Relaxed crystal structures

HfAl (P4/mmm), relaxed in r2SCAN:
{"group": "P4/mmm", "cell": {"a": 2.991, "c": 4.157}, "sites": [["Hf", "1a", 0, 0, 0], ["Al", "1d", 0.5, 0.5, 0.5]]}

ZrSn (P4/mmm), relaxed in r2SCAN:
{"group": "P4/mmm", "cell": {"a": 3.227, "c": 4.28}, "sites": [["Zr", "1a", 0, 0, 0], ["Sn", "1d", 0.5, 0.5, 0.5]]}

TcAl (P4/mmm), relaxed in r2SCAN:
{"group": "P4/mmm", "cell": {"a": 2.951, "c": 3.275}, "sites": [["Tc", "1a", 0, 0, 0], ["Al", "1d", 0.5, 0.5, 0.5]]}
